Relaxed structures: amorphous Ge31Si15Sb14Se20.4S19.6

A learned potential made each cell by melting and quenching, and set its density. DFT then relaxed only the atoms.

A cell of the glass (Ge25S16Sb12Se16Si12), relaxed in r2SCAN-D3:
81
Lattice="13.2013 0 0 0 13.2013 0 0 0 13.2013" pbc="T T T"
Si 10.459 3.552 0.071
S 2.316 10.191 0.082
S 7.756 9.362 0.207
S 8.501 12.577 0.193
Ge 10.188 7.255 0.288
Sb 7.39 5.306 0.725
Si 7.432 1.137 0.838
S 11.509 5.269 0.862
Se 4.802 8.212 1.293
Ge 0.919 8.891 1.342
Si 6.975 7.836 1.53
Ge 1.395 6.416 1.632
Si 8.277 10.95 1.56
Si 12.423 1.456 1.727
Si 9.139 2.595 1.756
Ge 5.184 4.169 1.756
Se 0.408 12.708 1.751
Se 5.697 0.445 2.229
Ge 3.803 6.226 2.209
S 10.126 10.592 2.5
S 0.439 2.95 2.603
S 8.526 4.423 2.734
Ge 10.072 8.278 2.672
Se 10.471 1.193 2.989
Ge 6.654 11.627 3.347
Ge 11.888 4.269 3.379
Se 7.785 8.051 3.623
Sb 0.136 10.126 3.687
Ge 5.101 2.543 3.78
Se 4.36 10.923 3.766
Ge 0.261 6.213 3.874
Ge 3.57 0.104 4.829
Sb 4.156 6.79 4.827
Sb 11.715 8.066 4.752
S 7.081 2.345 4.886
S 7.884 11.932 5.194
S 1.361 12.782 5.445
Ge 4.015 9.315 5.631
Ge 1.516 9.044 5.832
Sb 6.517 5.719 6.023
Sb 1.649 6.316 6.181
S 12.535 2.962 6.463
Si 6.63 11.723 6.935
Ge 6.301 2.114 6.957
Se 4.86 0.079 7.081
Ge 5.728 9.571 7.388
Si 0.663 12.451 7.406
Sb 4.661 4.143 7.492
S 9.147 4.11 7.493
Se 11.604 12.825 7.522
Se 11.935 6.183 7.734
Si 11.233 4.054 7.785
Ge 7.283 7.621 7.779
Si 12.596 1.601 8.116
Se 1.139 10.31 8.165
Se 10.361 9.496 8.318
Sb 8.528 1.761 8.423
Ge 9.78 7.168 8.526
S 7.816 12.163 8.614
S 1.3 0.828 8.729
Se 4.608 10.155 9.383
S 11.623 2.843 9.548
Ge 12.304 9.73 9.653
Ge 5.699 4.621 9.861
Se 1.718 3.912 10.325
Sb 6.585 7.104 10.344
Ge 7.3 2.908 10.547
Ge 6.577 11.178 10.544
Se 12.993 7.716 10.849
Ge 9.223 6.771 10.959
Si 3.735 4.472 11.233
Se 5.052 13.068 11.165
Ge 8.921 4.41 11.651
Sb 11.706 11.178 11.836
S 3.322 6.436 11.932
Ge 1.112 5.709 11.955
Si 6.09 1.615 12.164
Sb 1.153 12.153 12.488
Se 11.935 1.899 12.727
Ge 12.173 8.76 12.94
Sb 3.935 2.709 13.122

A cell of the glass (Ge24S15Sb10Se16Si12), relaxed in r2SCAN-D3:
77
Lattice="12.971 0 0 0 12.971 0 0 0 12.971" pbc="T T T"
Ge 5.432 9.294 0.163
Si 0.486 10.57 0.272
S 2.635 10.438 0.642
S 10.768 4.332 0.745
Si 12.66 3.347 0.923
Se 1.784 6.504 0.88
S 12.449 1.26 1.38
S 6.784 4.593 1.522
S 7.062 10.546 1.564
S 12.464 10.179 2.071
Si 11.344 5.879 2.24
S 5.563 0.864 2.368
Ge 10.799 8.405 2.383
Se 9.034 1.902 2.574
Si 5.572 11.544 2.642
Sb 0.742 4.823 2.842
Si 3.356 10.634 2.765
Si 8.23 4.023 2.93
Ge 3.424 1.976 3.169
Ge 5.197 4.865 3.256
Se 2.169 12.652 3.408
Si 7.127 1.531 3.727
Se 6.093 7.152 3.823
Se 9.679 5.498 3.852
S 6.889 3.5 4.638
Si 6.168 11.426 4.916
Ge 9.589 9.193 5.147
Se 12.85 3.224 5.214
S 7.406 0.189 5.34
Sb 1.602 9.078 5.257
Sb 12.559 7.074 5.443
S 3.806 1.894 5.5
Si 2.906 0.001 5.608
Sb 10.917 11.561 5.63
Si 5.866 7.838 5.982
Ge 7.351 9.735 6.094
Se 4.293 11.313 6.273
Sb 3.2 5.196 6.453
Si 0.585 4.952 6.558
Ge 3.522 7.83 6.653
Ge 0.242 10.828 6.744
Sb 10.135 7.174 6.861
Se 1.306 12.957 7.203
Se 6.826 6.313 7.443
Ge 11.713 2.544 7.49
Se 9.279 3.409 7.685
Ge 9.79 12.201 7.952
Ge 8.53 1.31 8.147
Ge 7.638 10.989 8.277
S 12.68 4.467 8.421
Sb 6.162 0.368 8.919
Se 4.063 8.616 8.948
Ge 3.763 5.079 9.063
Se 3.301 2.729 9.218
Sb 12.573 9.888 9.158
Ge 10.521 8.205 9.273
Ge 5.644 6.801 9.505
Ge 8.455 9.459 9.989
Ge 11.07 11.812 10.077
S 2.027 6.043 10.371
Se 12.404 0.779 10.553
Se 6.363 1.53 11.308
Ge 3.073 8.03 11.301
Ge 4.135 2.308 11.37
Sb 11.683 7.095 11.444
Ge 6.919 8.092 11.367
Ge 0.66 8.944 11.405
S 5.25 10.906 11.425
Ge 3.088 11.448 11.37
S 0.632 3.502 11.958
Sb 9.33 11.002 11.964
Si 2.123 4.964 12.271
Ge 0.373 0.08 12.635
S 4.089 4.185 12.601
Se 8.478 6.854 12.645
Se 2.865 0.705 12.717
Ge 10.173 8.585 12.943

A cell of the glass (Ge25S16Sb12Se17Si12), relaxed in r2SCAN-D3:
82
Lattice="13.2624 0 0 0 13.2624 0 0 0 13.2624" pbc="T T T"
Ge 8.159 4.409 0.015
Ge 5.857 5.378 0.035
S 0.925 8.848 0.06
Se 10.566 1.559 0.415
Sb 1.512 2.623 0.562
Ge 1.227 5.3 0.57
Se 1.242 12.553 0.61
Si 13.225 10.642 0.667
Ge 6.925 13.198 0.652
Ge 8.2 2.175 1.238
Si 9.901 5.618 1.271
Se 4.815 0.233 1.706
Ge 4.921 2.67 1.799
Sb 9.1 8.048 1.861
Ge 12.306 2.514 1.959
Se 7.84 11.317 2
Sb 5.505 10.27 2.237
Si 5.211 5.794 2.303
Sb 2.653 6.626 2.54
S 12.777 10.653 2.747
Ge 6.55 7.779 2.814
Si 0.657 12.485 2.837
Ge 2.769 2.666 3.207
Sb 10.723 4.238 3.351
Ge 8.095 3.174 3.556
Se 12.612 0.885 3.703
Ge 5.607 3.879 3.871
S 2.339 12.181 4.151
Sb 2.241 4.809 4.73
Sb 12.767 5.743 4.756
Si 3.028 0.868 4.862
Se 8.619 1.45 5.148
Si 6.502 8.095 5.239
S 5.11 0.548 5.35
Se 5.245 9.898 5.939
S 5.221 6.541 6.017
S 12.738 10.889 6.04
S 8.477 8.019 6.077
Se 1.839 8.411 6.17
Se 9.133 11.54 6.537
S 1.819 1.3 6.628
Si 4.023 8.137 6.783
Se 9.457 4.785 6.988
Si 8.51 2.655 7.099
Ge 11.917 4.702 7.123
Ge 11.334 1.072 7.178
Si 5.349 1.335 7.346
Si 11.173 11.077 7.407
S 6.459 3.182 7.496
Si 8.726 9.541 7.58
Ge 0.833 11.775 7.715
S 12.616 2.843 8.12
Si 3.212 1.814 8.214
S 10.701 9.226 8.403
Ge 1.41 7.872 8.496
S 6.092 12.975 8.499
Se 9.395 1.376 8.711
Se 3.216 4.034 8.722
S 12.028 12.544 8.784
Se 3.746 7.735 9.002
Ge 13.05 5.98 9.053
S 7.224 9.575 9.065
Se 0.928 9.885 9.763
S 2.874 0.514 9.903
Ge 1.343 4.416 10.17
Sb 9.272 6.64 10.285
Ge 5.087 0.136 10.481
Ge 8.4 10.797 10.702
Ge 8.681 3.986 10.843
Ge 11.785 6.775 11.047
Sb 0.332 2.155 11.155
Se 6.09 2.102 11.39
Ge 12.779 8.997 11.536
Se 2.202 6.058 11.759
Sb 5.815 7.604 11.779
Sb 11.161 3.451 11.87
Ge 6.306 11.684 11.931
Sb 8.434 8.462 12.33
S 11.62 10.691 12.507
Ge 4.379 3.397 12.636
Se 4.823 9.872 12.896
Ge 11.988 5.618 13.243

A cell of the glass (Ge26S16Sb12Se17Si12), relaxed in r2SCAN-D3:
83
Lattice="13.3116 0 0 0 13.3116 0 0 0 13.3116" pbc="T T T"
Sb 6.656 7.59 0.234
S 3.153 1.408 0.572
Sb 3.943 8.285 0.899
S 2.311 11.395 0.932
Se 6.589 2.428 1.013
S 12.839 9.357 0.979
Si 3.619 5.799 1.605
S 10.151 2.357 1.806
Si 10.021 4.501 1.756
S 1.649 5.225 2.158
S 0.236 2.087 2.346
Ge 5.619 11.884 2.435
Si 6.774 6.321 2.482
Ge 8.682 9.657 2.541
Ge 5.57 1.164 2.836
S 11.798 4.997 2.841
Si 11.734 2.898 3.126
Se 5.039 4.944 3.135
S 7.768 11.706 3.064
Si 1.592 3.4 3.321
Se 8.673 5.453 3.314
Sb 4.533 9.392 3.579
Ge 6.883 8.256 3.826
Ge 3.469 2.011 3.899
Sb 13.201 12.633 4.171
Se 7.361 1.47 4.427
Sb 2.742 12.776 4.372
Ge 12.811 9.972 4.65
Se 10.375 10.132 4.568
Ge 2.61 7.792 4.9
S 11.154 2.207 5.044
S 0.96 4.121 5.252
Sb 4.039 3.43 6.125
Si 6.432 2.44 6.235
Ge 7.154 8.377 6.313
Ge 5.778 10.465 6.275
Ge 12.713 2.97 6.558
Ge 3.822 6.218 6.59
Se 8.173 3.774 6.715
Ge 9.341 9.621 6.74
Ge 13.281 12.307 6.888
Si 13.067 9.823 7.047
Ge 2.441 12.741 7.012
Sb 7.811 11.977 7.142
Ge 2.05 8.882 7.173
Se 12.137 5.029 7.616
Ge 5.971 6.737 7.739
Ge 3.697 10.661 7.677
Se 5.863 0.908 7.911
Se 11.316 8.698 7.953
Ge 12.171 0.953 8.074
Sb 3.348 1.63 8.271
Ge 7.301 4.859 8.671
Sb 2.325 6.731 8.795
Ge 9.781 1.838 8.941
Ge 10.697 4.248 9.394
S 9.17 5.949 9.372
Ge 4.749 7.532 9.778
Sb 6.961 11.506 9.888
S 0.136 0.704 9.95
S 11.091 11.545 9.994
S 8.253 9.468 10.164
Sb 4.385 10.204 10.212
Se 5.188 2.166 10.941
Ge 7.115 3.799 10.943
Si 11.84 13.215 11.13
S 0.693 9.921 11.32
Si 9.875 10.305 11.288
Se 10.208 1.447 11.418
Ge 5.749 5.94 11.619
S 10.728 8.373 11.649
Sb 11.88 4.323 11.923
Se 0.26 6.42 12.095
Si 12.728 8.492 12.32
Ge 7.544 13.063 12.272
Ge 3.326 12.706 12.546
Se 3.806 4.771 12.767
Se 9.725 5.322 12.994
Si 4.697 2.568 13.081
Se 9.19 11.367 13.137
Si 0.544 10.911 13.222
Se 12.748 12.915 13.191
Se 5.575 11.625 13.258

A cell of the glass (Ge24S15Sb10Se16Si12), relaxed in r2SCAN-D3:
77
Lattice="12.971 0 0 0 12.971 0 0 0 12.971" pbc="T T T"
Sb 9.222 6.559 0.439
S 8.336 0.219 0.61
Ge 8.935 9.188 0.693
Ge 6.375 9.779 0.732
Ge 2.485 11.229 0.698
Ge 6.234 12.246 0.667
S 11.716 0.191 0.999
Ge 3.603 7.415 0.99
Ge 5.503 5.804 1.149
Ge 4.182 3.765 1.659
Ge 4.064 9.62 1.845
Si 9.851 12.555 1.945
Sb 2.056 0.59 2.01
Se 1.565 6.557 2.035
Se 8.107 3.389 2.174
Ge 4.718 0.132 2.445
Se 11.897 3.428 2.392
Si 10.211 10.292 2.521
Sb 7.643 5.985 2.797
Ge 5.651 2.371 3.024
S 12.324 10.566 3.15
S 11.208 6.621 3.284
Si 9.958 2.838 3.473
Se 9.853 0.636 3.987
Si 11.926 4.813 4.183
Si 2.111 6.485 4.252
Se 9.045 9.394 4.339
Ge 3.892 9.759 4.279
S 4.037 5.577 4.541
Si 4.507 12.026 4.596
Se 5.904 8.628 4.854
Ge 10.908 7.964 5.008
Ge 12.67 9.555 5.112
Se 6.005 2.791 5.348
S 0.777 5.032 5.25
S 6.535 12.132 5.266
Se 10.299 3.874 5.486
Se 2.945 0.193 5.786
Sb 2.088 8.586 5.849
Si 5.356 6.686 5.901
S 7.259 5.829 6.043
Ge 9.108 11.306 6.352
Ge 6.219 0.891 6.807
S 10.692 7.044 7.017
Se 11.644 10.691 7.103
S 8.435 9.533 7.759
S 4.661 6.756 7.889
Ge 4.835 10.237 7.945
S 8.104 0.609 8.026
Si 10.43 8.899 8.054
Sb 4.111 12.945 8.128
Ge 6.796 5.754 8.41
Se 5.925 3.298 8.596
Ge 0.745 6.018 8.696
Se 2.397 4.344 9.15
S 1.079 10 9.141
Se 0.346 1.198 9.303
S 11.974 4.642 9.308
Ge 7.556 2.02 9.805
Ge 3.216 9.878 9.91
Si 0.54 3.376 10.044
S 10.804 8.384 10.099
Sb 6.652 10.539 10.065
Ge 0.489 8.427 10.63
Se 10.586 11.913 10.706
Si 1.131 0.24 11.221
Sb 3.493 7.491 11.227
Ge 9.242 9.946 11.184
Sb 5.344 0.361 11.36
Ge 3.085 11.828 11.372
Ge 5.949 8.498 11.598
Sb 6.901 6.047 11.781
Sb 4.24 2.916 12.059
Si 12.293 12.006 12.206
Se 0.407 3.562 12.326
Si 1.965 1.876 12.651
Se 0.247 9.991 12.931

A cell of the glass (Ge25S16Sb12Se16Si12), relaxed in r2SCAN-D3:
81
Lattice="13.2013 0 0 0 13.2013 0 0 0 13.2013" pbc="T T T"
Si 5.209 5.868 0.031
Ge 2.63 11.268 0.174
S 0.691 8.161 0.645
Sb 0.246 12.208 0.869
Ge 2.719 9.012 1.078
S 8.592 11.854 1.19
Si 4.161 1.683 1.392
Ge 4.341 12.52 1.45
Sb 12.236 9.637 1.642
Se 1.966 2.221 1.9
Ge 6.489 11.42 1.928
Sb 8.131 2.784 2.076
Se 5.914 9.118 2.123
Ge 5.109 5.332 2.413
Ge 9.415 7.189 2.467
Ge 5.555 2.922 2.807
Se 11.682 6.248 3.077
Se 10.892 13.134 3.335
Sb 1.066 0.119 3.412
Ge 8.571 0.525 3.406
Ge 7.216 5.964 3.545
Ge 2.609 9.812 3.506
Sb 2.803 5.728 3.706
Ge 3.484 12.165 3.733
Se 9.117 9.024 4.104
Se 6.996 12.103 4.144
Ge 6.872 8.282 4.233
Sb 0.097 10.265 4.249
Sb 9.455 3.656 4.578
Ge 3.154 8.019 5.049
Ge 5.172 2.631 5.167
Ge 12.106 6.272 5.38
Si 10.694 0.134 5.608
S 8.877 1.397 5.642
Ge 4.465 0.219 5.768
Sb 7.014 4.466 5.803
S 12.698 4.2 6.079
Sb 3.291 4.285 6.134
Sb 0.635 8.186 6.219
Se 10.087 6.779 6.525
Sb 5.317 8.54 6.505
Se 12.401 0.941 6.73
Se 9.986 11.547 6.717
Ge 5.198 5.961 7.143
S 5.799 12.218 7.146
Se 2.737 0.408 7.465
Si 12.76 4.735 8.185
S 1.327 5.91 8.259
Ge 11.371 12.638 8.505
Si 10.759 5.954 8.574
Si 4.229 12.316 8.601
S 8.599 3.052 8.82
Sb 0.166 9.306 8.883
S 9.464 9.319 8.914
S 3.404 10.413 9.132
Si 11.143 8.066 9.475
Se 13.169 2.963 9.562
Ge 5.345 5.817 9.618
Ge 9.817 1.356 9.839
Si 9.076 4.909 9.8
Se 4.254 3.743 9.909
Ge 0.987 7.015 10.33
Se 3.527 7.44 10.382
Ge 7.488 6.653 10.701
Se 4.953 12.966 10.662
Si 9.571 9.815 10.964
Si 11.352 2.813 11.05
Ge 4.002 10.85 11.295
S 10.372 4.652 11.517
S 7.602 10.367 11.541
S 10.757 8.175 11.632
S 10.616 11.583 11.618
Se 8.163 1.009 11.69
Si 3.881 4.224 12.136
Si 8.649 12.123 12.263
Ge 1.281 2.214 12.399
Ge 4.458 8.187 12.558
S 4.724 2.312 12.66
S 1.873 4.511 12.677
S 12.182 2.285 12.925
Se 7.373 5.443 12.868
